Relaxed structures: I41/a CaMoO4(001) on Fm-3m CaTe(100)

4 cells of CaMoO4(001) on 5 of CaTe(100), with [010] along [01-3]; the film is strained by −3.5% and −3.5% in the plane and +3.0% along its normal. The learned potential PET-MAD placed the film on the substrate, for up to three pairs of terminations. DFT then relaxed up to 6 Å on each side of the interface, with the rest of the substrate held and the rest of the film rigid, and the same atoms of each slab alone.

The interface (58 Ca, 28 Mo, 112 O and 30 Te atoms), relaxed in r2SCAN+rVV10:
228
Lattice="4.497 8.994 0 -8.994 4.497 0 0 0 51.2" pbc="T T F"
Te -8.991 4.496 6.679
Te -4.494 4.496 6.679
Te 0.003 4.496 6.679
Te -4.494 8.993 6.679
Te 0.003 8.993 6.679
Ca -2.244 2.248 6.844
Ca -6.741 6.745 6.844
Ca -2.244 6.745 6.844
Ca 2.253 6.745 6.844
Ca -2.244 11.242 6.844
Te -2.246 2.25 9.937
Ca -8.987 4.5 9.885
Ca -4.49 4.5 9.885
Ca 0.007 4.5 9.885
Te -6.743 6.747 9.937
Te -2.246 6.747 9.937
Te 2.251 6.747 9.937
Ca -4.49 8.997 9.885
Ca 0.007 8.997 9.885
Te -2.246 11.244 9.937
Te 0 0 13.09
Ca -2.248 2.248 13.09
Te -4.497 4.497 13.09
Te 0 4.497 13.09
Ca -6.745 6.745 13.09
Ca -2.248 6.745 13.09
Ca 2.248 6.745 13.09
Te -4.497 8.994 13.09
Te 0 8.994 13.09
Ca -2.248 11.242 13.09
Ca 0 0 16.27
Te -2.248 2.248 16.27
Ca -4.497 4.497 16.27
Ca 0 4.497 16.27
Te -6.745 6.745 16.27
Te -2.248 6.745 16.27
Te 2.248 6.745 16.27
Ca -4.497 8.994 16.27
Ca 0 8.994 16.27
Te -2.248 11.242 16.27
Te -4.457 4.523 19.419
Ca 2.238 6.691 19.422
Ca -2.233 6.8 19.422
Te 4.462 8.969 19.42
Ca -2.246 2.249 19.5
Te -0.038 4.479 19.474
Ca -6.766 6.737 19.454
Te -4.494 8.994 19.494
Te 0.044 9.014 19.473
Ca -2.223 11.252 19.453
Ca -4.466 4.735 22.544
Ca -4.517 13.255 22.545
Te -6.956 6.592 22.585
Te 2.226 6.576 22.559
Te -2.214 6.915 22.558
Te -2.027 11.397 22.586
Ca -0.046 4.429 22.696
Ca 0.059 9.064 22.692
Ca -4.49 8.994 22.805
Te -2.244 2.251 22.986
O -4.614 5.241 24.919
O -5.566 8.146 24.933
O -3.407 9.837 24.933
O -4.354 12.75 24.918
O 0.055 3.812 25.1
O -0.029 9.673 25.097
O -1.524 6.056 25.336
O 1.568 7.441 25.338
Mo -5.363 6.61 25.796
Mo -3.598 11.381 25.789
Ca -0.071 1.425 25.869
Ca -4.388 3.073 25.865
Ca 2.266 5.403 26.027
Ca -2.227 8.094 26.025
Mo -0.975 4.71 26.266
Mo 1.011 8.785 26.264
O -6.843 6.056 26.589
O -2.116 11.935 26.577
O -2.327 3.655 26.784
O 2.357 9.85 26.777
O -4.197 7.2 27.013
O -4.758 10.798 27.015
O 0.348 5.258 27.352
O -0.31 8.238 27.353
O -0.098 2.667 27.901
O -4.631 4.695 27.9
O -2.016 6.174 27.926
O 2.054 7.327 27.927
O -6.468 8.578 27.937
O -2.488 9.416 27.936
O 0.132 10.833 27.901
O -4.328 13.303 27.901
Ca -6.728 4.501 28.829
Mo -3.401 5.563 28.848
Ca -2.231 2.252 28.863
Mo 1.171 3.428 28.889
Mo 3.439 7.935 28.851
Ca -4.478 8.998 28.939
Mo -1.134 10.069 28.89
Ca 0.019 6.749 29.055
O -7.092 6.603 29.804
O -4.117 6.858 29.827
O -4.839 11.136 29.828
O -1.866 11.392 29.805
O -2.629 4.339 29.87
O 2.666 9.159 29.872
O 0.447 4.614 29.984
O -0.409 8.884 29.983
O -3.729 2.108 30.832
O -0.731 2.396 30.832
O -8.226 4.356 30.832
O -5.228 4.645 30.832
O -1.48 6.605 30.832
O 1.518 6.893 30.832
O -5.977 8.853 30.832
O -2.979 9.142 30.832
Mo 0.017 1.127 31.817
Mo -4.48 3.376 31.817
Ca -1.106 4.5 31.816
Mo 2.266 5.624 31.817
Ca -5.603 6.748 31.816
Mo -2.231 7.873 31.817
Ca 1.142 8.997 31.816
Ca -3.355 11.245 31.816
O -3.21 4.126 32.8
O 0.996 4.877 32.801
O -7.707 6.375 32.8
O -3.501 7.125 32.801
O -0.962 8.623 32.8
O 3.245 9.374 32.801
O -5.459 10.871 32.8
O -1.252 11.622 32.801
O -0.962 3.003 33.744
O -5.459 5.252 33.744
O -1.253 6.002 33.742
O 1.287 7.5 33.744
O -5.75 8.251 33.742
O -3.21 9.749 33.744
O 0.996 10.499 33.742
O -3.501 12.747 33.742
Mo -2.23 2.251 34.727
Ca 1.142 3.376 34.728
Mo -6.727 4.5 34.727
Ca -3.355 5.624 34.728
Mo 0.018 6.748 34.727
Ca 3.39 7.872 34.728
Mo -4.479 8.997 34.727
Ca -1.107 10.121 34.728
O -1.482 0.982 35.711
O -5.979 3.231 35.711
O -2.98 3.52 35.712
O 0.767 5.479 35.711
O -7.477 5.768 35.712
O -3.73 7.728 35.711
O -0.732 8.017 35.712
O -5.229 10.265 35.712
O -0.356 3.232 36.655
O -4.853 5.481 36.655
O -1.855 5.769 36.655
O 1.892 7.729 36.655
O -6.352 8.017 36.655
O -2.605 9.977 36.655
O 0.393 10.266 36.655
O -4.104 12.514 36.655
Ca 0.018 1.127 37.639
Ca -4.479 3.376 37.639
Mo -1.107 4.5 37.64
Ca 2.266 5.624 37.639
Mo -5.604 6.749 37.64
Ca -2.231 7.873 37.639
Mo 1.142 8.997 37.64
Mo -3.355 11.246 37.64
O -2.377 3.753 38.624
O 0.163 5.25 38.623
O -6.874 6.001 38.624
O -4.334 7.499 38.623
O -0.128 8.25 38.624
O 2.411 9.747 38.623
O -4.625 10.498 38.624
O -2.086 11.996 38.623
O -0.125 2.624 39.581
O -4.622 4.872 39.581
O -2.088 6.379 39.583
O 2.123 7.121 39.581
O -6.585 8.627 39.583
O -2.374 9.369 39.581
O 0.16 10.876 39.583
O -4.337 13.124 39.583
Ca -2.23 2.25 40.57
Mo 1.143 3.375 40.558
Ca -6.727 4.498 40.57
Mo -3.354 5.623 40.558
Ca 0.019 6.747 40.57
Mo 3.391 7.872 40.558
Ca -4.478 8.995 40.57
Mo -1.106 10.12 40.558
O -2.616 4.338 41.529
O 0.397 4.656 41.526
O -7.113 6.587 41.529
O -4.1 6.905 41.526
O -0.367 8.835 41.529
O 2.646 9.153 41.526
O -4.864 11.084 41.529
O -1.851 11.402 41.526
O -3.732 2.052 42.515
O -0.732 2.448 42.522
O -8.229 4.3 42.515
O -5.229 4.696 42.522
O -1.484 6.549 42.515
O 1.516 6.945 42.522
O -5.981 8.797 42.515
O -2.981 9.193 42.522
Ca -1.106 4.498 43.41
Ca -5.603 6.747 43.41
Ca 1.142 8.995 43.41
Ca -3.354 11.243 43.41
Mo 0.019 1.125 43.46
Mo -4.478 3.373 43.46
Mo 2.267 5.622 43.46
Mo -2.23 7.87 43.46
O -3.188 4.035 44.444
O 0.98 4.956 44.444
O -7.685 6.284 44.444
O -3.517 7.204 44.444
O -0.939 8.532 44.444
O 3.228 9.453 44.444
O -5.436 10.781 44.444
O -1.269 11.701 44.444

The strained slab of I41/a CaMoO4(001) alone (28 Ca, 28 Mo and 112 O atoms), relaxed in r2SCAN+rVV10:
168
Lattice="4.497 8.994 0 -8.994 4.497 0 0 0 33.6" pbc="T T F"
O -0.449 3.222 7.108
O -4.946 5.47 7.108
O -1.762 5.782 7.109
O 1.8 7.718 7.108
O -6.26 8.03 7.108
O -2.698 9.968 7.108
O 0.485 10.278 7.108
O -4.011 12.527 7.108
Ca 0.019 1.129 8.124
Ca -4.478 3.377 8.124
Mo -1.105 4.502 8.105
Ca 2.268 5.626 8.124
Mo -5.602 6.75 8.105
Ca -2.229 7.875 8.124
Mo 1.143 8.998 8.105
Mo -3.354 11.248 8.105
O -2.437 3.756 9.04
O 0.227 5.248 9.04
O -6.934 6.004 9.04
O -4.27 7.497 9.039
O -0.189 8.253 9.041
O 2.476 9.745 9.039
O -4.686 10.501 9.04
O -2.021 11.993 9.04
O -0.146 2.642 9.999
O -4.643 4.89 9.999
O -2.064 6.361 9.999
O 2.102 7.139 9.999
O -6.561 8.61 10
O -2.395 9.387 9.999
O 0.185 10.858 10
O -4.312 13.107 10
Ca -2.229 2.252 10.969
Mo 1.144 3.376 10.968
Ca -6.726 4.5 10.969
Mo -3.353 5.625 10.968
Ca 0.02 6.749 10.969
Mo 3.393 7.873 10.968
Ca -4.477 8.997 10.969
Mo -1.104 10.121 10.968
O -2.605 4.359 11.95
O 0.396 4.64 11.952
O -7.102 6.608 11.951
O -4.101 6.889 11.952
O -0.357 8.856 11.951
O 2.644 9.137 11.952
O -4.853 11.105 11.951
O -1.853 11.386 11.952
O -3.728 2.107 12.904
O -0.73 2.395 12.904
O -8.225 4.355 12.904
O -5.227 4.644 12.904
O -1.48 6.604 12.904
O 1.518 6.892 12.904
O -5.977 8.852 12.904
O -2.979 9.14 12.904
Mo 0.018 1.126 13.888
Mo -4.479 3.375 13.888
Ca -1.106 4.499 13.887
Mo 2.267 5.623 13.888
Ca -5.603 6.747 13.887
Mo -2.23 7.872 13.888
Ca 1.143 8.996 13.887
Ca -3.354 11.244 13.887
O -3.209 4.125 14.871
O 0.997 4.876 14.873
O -7.706 6.373 14.871
O -3.5 7.124 14.873
O -0.961 8.622 14.871
O 3.245 9.373 14.873
O -5.458 10.87 14.871
O -1.252 11.621 14.873
O -0.961 3.002 15.815
O -5.458 5.251 15.815
O -1.252 6.001 15.814
O 1.287 7.499 15.815
O -5.749 8.249 15.814
O -3.21 9.748 15.815
O 0.996 10.498 15.814
O -3.501 12.746 15.814
Mo -2.23 2.25 16.798
Ca 1.143 3.374 16.799
Mo -6.727 4.499 16.798
Ca -3.354 5.623 16.799
Mo 0.019 6.747 16.798
Ca 3.391 7.871 16.799
Mo -4.478 8.996 16.798
Ca -1.106 10.12 16.799
O -1.481 0.981 17.783
O -5.978 3.23 17.783
O -2.979 3.518 17.784
O 0.768 5.478 17.783
O -7.476 5.767 17.784
O -3.729 7.727 17.783
O -0.731 8.015 17.784
O -5.228 10.264 17.784
O -0.355 3.231 18.727
O -4.852 5.479 18.727
O -1.855 5.768 18.727
O 1.893 7.728 18.727
O -6.352 8.016 18.727
O -2.604 9.976 18.727
O 0.394 10.265 18.727
O -4.103 12.513 18.727
Ca 0.019 1.126 19.71
Ca -4.478 3.375 19.71
Mo -1.106 4.499 19.711
Ca 2.267 5.623 19.71
Mo -5.603 6.748 19.711
Ca -2.23 7.872 19.71
Mo 1.142 8.996 19.711
Mo -3.355 11.245 19.711
O -2.376 3.752 20.696
O 0.163 5.249 20.695
O -6.873 6 20.696
O -4.334 7.498 20.695
O -0.127 8.249 20.696
O 2.412 9.746 20.695
O -4.624 10.497 20.696
O -2.085 11.995 20.695
O -0.124 2.623 21.653
O -4.621 4.871 21.653
O -2.087 6.378 21.654
O 2.124 7.12 21.653
O -6.584 8.626 21.654
O -2.373 9.368 21.653
O 0.161 10.875 21.654
O -4.336 13.123 21.654
Ca -2.229 2.248 22.641
Mo 1.143 3.373 22.629
Ca -6.726 4.497 22.641
Mo -3.354 5.622 22.629
Ca 0.02 6.745 22.641
Mo 3.392 7.87 22.629
Ca -4.477 8.994 22.641
Mo -1.105 10.119 22.629
O -2.615 4.337 23.6
O 0.398 4.655 23.598
O -7.112 6.586 23.6
O -4.099 6.904 23.598
O -0.366 8.834 23.6
O 2.646 9.152 23.598
O -4.863 11.082 23.6
O -1.851 11.4 23.598
O -3.732 2.05 24.587
O -0.732 2.447 24.594
O -8.229 4.299 24.587
O -5.229 4.695 24.594
O -1.483 6.548 24.587
O 1.517 6.944 24.594
O -5.98 8.796 24.587
O -2.98 9.192 24.594
Mo 0.019 1.124 25.532
Mo -4.478 3.372 25.532
Ca -1.105 4.497 25.481
Mo 2.268 5.621 25.532
Ca -5.602 6.745 25.481
Mo -2.229 7.869 25.532
Ca 1.143 8.994 25.481
Ca -3.354 11.242 25.481
O -3.187 4.034 26.515
O 0.98 4.955 26.516
O -7.684 6.283 26.515
O -3.517 7.203 26.516
O -0.938 8.531 26.515
O 3.229 9.452 26.516
O -5.436 10.78 26.515
O -1.268 11.7 26.516
